Relaxed structures: Pnnm FeAs2(010) on R-3c Ga2O3(0001)

3 cells of FeAs2(010) on 2 of Ga2O3(0001), with [100] along [1-210]; the film is strained by +0.5% and −4.9% in the plane and +1.3% along its normal. The learned potential PET-MAD placed the film on the substrate, for up to three pairs of terminations. DFT then relaxed up to 6 Å on each side of the interface, with the rest of the substrate held and the rest of the film rigid, and the same atoms of each slab alone.

The interface (48 As, 24 Fe, 32 Ga and 48 O atoms), relaxed in r2SCAN+rVV10:
152
Lattice="4.9855 0 0 0 8.6351 0 0 0 56" pbc="T T F"
Ga 0 2.878 7.253
Ga 2.492 7.196 7.253
O 1.554 0.06 7.388
O 4.154 1.317 7.388
O 1.766 2.94 7.387
O 4.047 4.377 7.388
O 1.662 5.634 7.388
O 4.259 7.258 7.387
Ga 2.492 1.438 8.277
Ga 4.984 5.756 8.277
Ga 4.985 0 8.63
Ga 2.492 4.318 8.63
O 3.268 0.106 9.627
O 0.952 1.434 9.628
O 3.258 2.776 9.626
O 0.775 4.424 9.627
O 3.445 5.751 9.628
O 0.765 7.094 9.626
Ga 4.985 2.879 10.483
Ga 2.492 7.196 10.483
Ga 2.493 1.44 11.046
Ga 0 5.757 11.046
O 4.229 1.568 11.877
O 1.513 2.878 11.877
O 4.229 4.188 11.877
O 1.736 5.886 11.877
O 4.005 7.196 11.877
O 1.736 8.506 11.877
Ga 0 0 12.701
Ga 2.493 4.318 12.701
Ga 0 2.878 13.29
Ga 2.493 7.196 13.29
O 3.473 0 14.114
O 0.756 1.31 14.114
O 3.249 3.008 14.114
O 0.98 4.318 14.114
O 3.249 5.628 14.114
O 0.756 7.325 14.114
Ga 2.493 1.439 14.938
Ga 0 5.757 14.938
Ga 0 0 15.527
Ga 2.493 4.318 15.527
O 1.736 0.129 16.351
O 4.005 1.439 16.351
O 1.736 2.749 16.351
O 4.229 4.447 16.351
O 1.513 5.757 16.351
O 4.229 7.067 16.351
Ga 0 2.878 17.175
Ga 2.493 7.196 17.175
Ga 2.493 1.439 17.764
Ga 0 5.757 17.764
O 0.755 1.562 18.587
O 3.476 2.88 18.576
O 0.761 4.195 18.587
O 3.235 5.881 18.577
O 0.961 7.208 18.591
O 3.248 8.5 18.579
Ga 4.971 0.011 19.418
Ga 2.495 4.307 19.407
Ga 2.477 7.194 19.945
Ga 4.977 2.88 19.998
O 4.193 1.316 20.812
O 1.731 2.985 20.807
O 4.011 4.331 20.813
O 1.706 5.677 20.861
O 4.176 7.289 20.862
O 1.538 8.627 20.854
Ga 2.477 1.461 21.831
Ga 4.961 5.733 21.827
Ga 4.961 0.029 22.179
Ga 2.473 4.288 22.172
O 0.917 1.399 23.047
O 0.811 4.426 23.047
Ga 2.456 7.188 22.98
O 3.293 0.122 23.079
O 3.217 2.811 23.053
O 3.398 5.68 23.083
O 0.683 7.14 23.068
Ga 4.978 2.881 23.49
As 4.546 5.783 25.84
As 4.546 8.622 25.854
As 4.542 2.885 25.974
Fe 2.975 1.425 26.927
Fe 2.978 4.346 26.928
Fe 2.986 7.2 26.943
As 1.289 5.773 27.638
As 1.29 8.63 27.638
As 1.329 2.886 27.65
As 3.801 1.437 29.016
As 3.802 4.332 29.017
As 3.803 7.201 29.022
Fe 0.425 0.006 29.849
Fe 0.42 2.885 29.834
Fe 0.425 5.763 29.85
As 2.026 1.444 30.684
As 2.026 4.324 30.685
As 2.027 7.202 30.689
As 4.532 0.009 32.011
As 4.532 2.888 32.011
As 4.532 5.766 32.011
Fe 2.913 1.442 32.855
Fe 2.913 4.321 32.855
Fe 2.913 7.199 32.855
As 1.297 0.005 33.701
As 1.297 2.884 33.701
As 1.297 5.762 33.701
As 3.791 1.446 35.023
As 3.791 4.324 35.023
As 3.791 7.202 35.023
Fe 0.421 0.004 35.871
Fe 0.421 2.882 35.871
Fe 0.421 5.76 35.871
As 2.041 1.446 36.713
As 2.041 4.324 36.713
As 2.041 7.203 36.713
As 4.532 0.009 38.04
As 4.532 2.888 38.04
As 4.532 5.766 38.04
Fe 2.913 1.442 38.884
Fe 2.913 4.321 38.884
Fe 2.913 7.199 38.884
As 1.297 0.005 39.73
As 1.297 2.884 39.73
As 1.297 5.762 39.73
As 3.791 1.446 41.052
As 3.791 4.324 41.052
As 3.791 7.202 41.052
Fe 0.421 0.004 41.9
Fe 0.421 2.882 41.9
Fe 0.421 5.76 41.9
As 2.041 1.446 42.742
As 2.041 4.324 42.742
As 2.041 7.203 42.742
As 4.52 0.007 44.047
As 4.52 2.885 44.047
As 4.52 5.763 44.047
Fe 2.921 1.445 44.888
Fe 2.921 4.324 44.888
Fe 2.921 7.202 44.888
As 1.31 0.006 45.712
As 1.31 2.884 45.712
As 1.31 5.763 45.712
As 3.82 1.446 47.068
As 3.82 4.324 47.068
As 3.82 7.203 47.068
Fe 0.494 0.004 47.794
Fe 0.494 2.882 47.794
Fe 0.494 5.761 47.794
As 2.067 1.451 48.832
As 2.067 4.329 48.832
As 2.067 7.207 48.832

The strained slab of Pnnm FeAs2(010) alone (48 As and 24 Fe atoms), relaxed in r2SCAN+rVV10:
72
Lattice="4.9855 0 0 0 8.6351 0 0 0 36" pbc="T T F"
As 4.416 0.001 6.502
As 4.416 2.879 6.501
As 4.416 5.757 6.501
Fe 2.852 1.44 7.56
Fe 2.852 4.318 7.56
Fe 2.852 7.196 7.56
As 1.17 0.001 8.261
As 1.17 2.879 8.261
As 1.17 5.757 8.261
As 3.673 1.44 9.644
As 3.673 4.318 9.644
As 3.673 7.197 9.644
Fe 0.294 0.001 10.468
Fe 0.294 2.879 10.468
Fe 0.294 5.757 10.468
As 1.897 1.439 11.309
As 1.897 4.318 11.309
As 1.897 7.196 11.309
As 4.403 0.003 12.635
As 4.403 2.882 12.635
As 4.403 5.76 12.635
Fe 2.785 1.436 13.478
Fe 2.785 4.315 13.478
Fe 2.785 7.193 13.478
As 1.169 0 14.324
As 1.169 2.878 14.324
As 1.169 5.756 14.324
As 3.663 1.44 15.646
As 3.663 4.318 15.646
As 3.663 7.196 15.646
Fe 0.293 2.876 16.494
Fe 0.293 5.755 16.494
Fe 0.293 8.633 16.494
As 1.912 1.44 17.336
As 1.912 4.319 17.336
As 1.912 7.197 17.336
As 4.403 0.003 18.663
As 4.403 2.882 18.663
As 4.403 5.76 18.663
Fe 2.785 1.436 19.507
Fe 2.785 4.315 19.507
Fe 2.785 7.193 19.507
As 1.169 0 20.353
As 1.169 2.878 20.353
As 1.169 5.756 20.353
As 3.663 1.44 21.675
As 3.663 4.318 21.675
As 3.663 7.196 21.675
Fe 0.293 2.876 22.523
Fe 0.293 5.755 22.523
Fe 0.293 8.633 22.523
As 1.912 1.44 23.365
As 1.912 4.319 23.365
As 1.912 7.197 23.365
As 4.392 0.001 24.67
As 4.392 2.879 24.67
As 4.392 5.758 24.67
Fe 2.792 1.44 25.511
Fe 2.792 4.318 25.511
Fe 2.792 7.196 25.511
As 1.181 0 26.335
As 1.181 2.879 26.335
As 1.181 5.757 26.335
As 3.692 1.44 27.691
As 3.692 4.319 27.691
As 3.692 7.197 27.691
Fe 0.366 2.877 28.417
Fe 0.366 5.755 28.417
Fe 0.366 8.633 28.417
As 1.939 1.445 29.456
As 1.939 4.323 29.456
As 1.939 7.202 29.456
